Relaxed crystal structures

Nb2InN (P63/mmc), relaxed in r2SCAN:
{"group": "P6_3/mmc", "cell": {"a": 3.18, "c": 14.212}, "sites": [["Nb", "4f", "1/3", "2/3", 0.0811], ["In", "2d", "1/3", "2/3", 0.75], ["N", "2a", 0, 0, 0]]}

InZr3N4 (Pm-3m), relaxed in r2SCAN:
{"group": "Pm-3m", "cell": {"a": 4.624}, "sites": [["In", "1a", 0, 0, 0], ["N", "1b", 0.5, 0.5, 0.5], ["Zr", "3c", 0, 0.5, 0.5], ["N", "3d", 0.5, 0, 0]]}

InZr3N4 (R-3m), relaxed in r2SCAN:
{"group": "R-3m", "cell": {"a": 3.252, "c": 32.165}, "sites": [["In", "3a", 0, 0, 0], ["Zr", "3b", 0, 0, 0.5], ["Zr", "6c", 0, 0, 0.2473], ["N", "6c", 0, 0, 0.1247], ["N", "6c", 0, 0, 0.3763]]}

InTi5N4 (P63/mmc), relaxed in r2SCAN:
{"group": "P6_3/mmc", "cell": {"a": 3.019, "c": 28.776}, "sites": [["Ti", "2a", 0, 0, 0], ["Ti", "4f", "1/3", "2/3", 0.0853], ["Ti", "4f", "1/3", "2/3", 0.6661], ["In", "2c", "1/3", "2/3", 0.25], ["N", "4f", "1/3", "2/3", 0.5421], ["N", "4e", 0, 0, 0.1278]]}

InTi5N4 (P-3m1), relaxed in r2SCAN:
{"group": "P-3m1", "cell": {"a": 3.01, "c": 14.521}, "sites": [["Ti", "1a", 0, 0, 0], ["Ti", "2d", "1/3", "2/3", 0.1694], ["Ti", "2d", "1/3", "2/3", 0.6695], ["In", "1b", 0, 0, 0.5], ["N", "2d", "1/3", "2/3", 0.9162], ["N", "2c", 0, 0, 0.2533]]}

InNb6N3 (P63/mmc), relaxed in r2SCAN:
{"group": "P6_3/mmc", "cell": {"a": 3.134, "c": 33.818}, "sites": [["Nb", "4f", "1/3", "2/3", 0.0358], ["Nb", "4f", "1/3", "2/3", 0.6074], ["Nb", "4f", "1/3", "2/3", 0.1781], ["In", "2d", "1/3", "2/3", 0.75], ["N", "2a", 0, 0, 0], ["N", "4e", 0, 0, 0.1422]]}

Nb3InN (Pm-3m), relaxed in PBEsol:
{"group": "Pm-3m", "cell": {"a": 4.271}, "sites": [["In", "1a", 0, 0, 0], ["N", "1b", 0.5, 0.5, 0.5], ["Nb", "3c", 0, 0.5, 0.5]]}

Nb3InN (Cmcm), relaxed in r2SCAN:
{"group": "Cmcm", "cell": {"a": 3.174, "b": 11.414, "c": 8.841}, "sites": [["Nb", "4c", 0, 0.0237, 0.25], ["Nb", "8f", 0, 0.3778, 0.0336], ["In", "4c", 0, 0.7433, 0.25], ["N", "4a", 0, 0, 0]]}

In2Ti5N4 (P-3m1), relaxed in r2SCAN:
{"group": "P-3m1", "cell": {"a": 3.039, "c": 17.091}, "sites": [["Ti", "1a", 0, 0, 0], ["Ti", "2d", "1/3", "2/3", 0.1428], ["Ti", "2d", "1/3", "2/3", 0.7214], ["In", "2d", "1/3", "2/3", 0.4184], ["N", "2d", "1/3", "2/3", 0.9294], ["N", "2c", 0, 0, 0.2143]]}

In2Ti9N8 (R-3m), relaxed in PBEsol:
{"group": "R-3m", "cell": {"a": 2.995, "c": 80.319}, "sites": [["Ti", "3a", 0, 0, 0], ["Ti", "6c", 0, 0, 0.6968], ["Ti", "6c", 0, 0, 0.3932], ["Ti", "6c", 0, 0, 0.0905], ["Ti", "6c", 0, 0, 0.786], ["In", "6c", 0, 0, 0.1491], ["N", "6c", 0, 0, 0.3483], ["N", "6c", 0, 0, 0.0452], ["N", "6c", 0, 0, 0.7419], ["N", "6c", 0, 0, 0.4389]]}

In2Ti9N8 (P-3m1), relaxed in r2SCAN:
{"group": "P-3m1", "cell": {"a": 3.02, "c": 26.925}, "sites": [["Ti", "1a", 0, 0, 0], ["Ti", "2d", "1/3", "2/3", 0.0905], ["Ti", "2d", "1/3", "2/3", 0.8202], ["Ti", "2c", 0, 0, 0.2717], ["Ti", "2d", "1/3", "2/3", 0.358], ["In", "2c", 0, 0, 0.4469], ["N", "2d", "1/3", "2/3", 0.9551], ["N", "2c", 0, 0, 0.1355], ["N", "2d", "1/3", "2/3", 0.2256], ["N", "2d", "1/3", "2/3", 0.6829]]}

In2Ti9N8 (P-3m1), relaxed in PBEsol:
{"group": "P-3m1", "cell": {"a": 2.999, "c": 26.723}, "sites": [["Ti", "1a", 0, 0, 0], ["Ti", "2d", "1/3", "2/3", 0.0905], ["Ti", "2d", "1/3", "2/3", 0.82], ["Ti", "2c", 0, 0, 0.2718], ["Ti", "2d", "1/3", "2/3", 0.358], ["In", "2c", 0, 0, 0.447], ["N", "2d", "1/3", "2/3", 0.955], ["N", "2c", 0, 0, 0.1356], ["N", "2d", "1/3", "2/3", 0.2258], ["N", "2d", "1/3", "2/3", 0.6826]]}

Nb2In2N (P63/mmc), relaxed in r2SCAN:
{"group": "P6_3/mmc", "cell": {"a": 3.198, "c": 19.76}, "sites": [["Nb", "4f", "1/3", "2/3", 0.0584], ["In", "4f", "1/3", "2/3", 0.6785], ["N", "2a", 0, 0, 0]]}
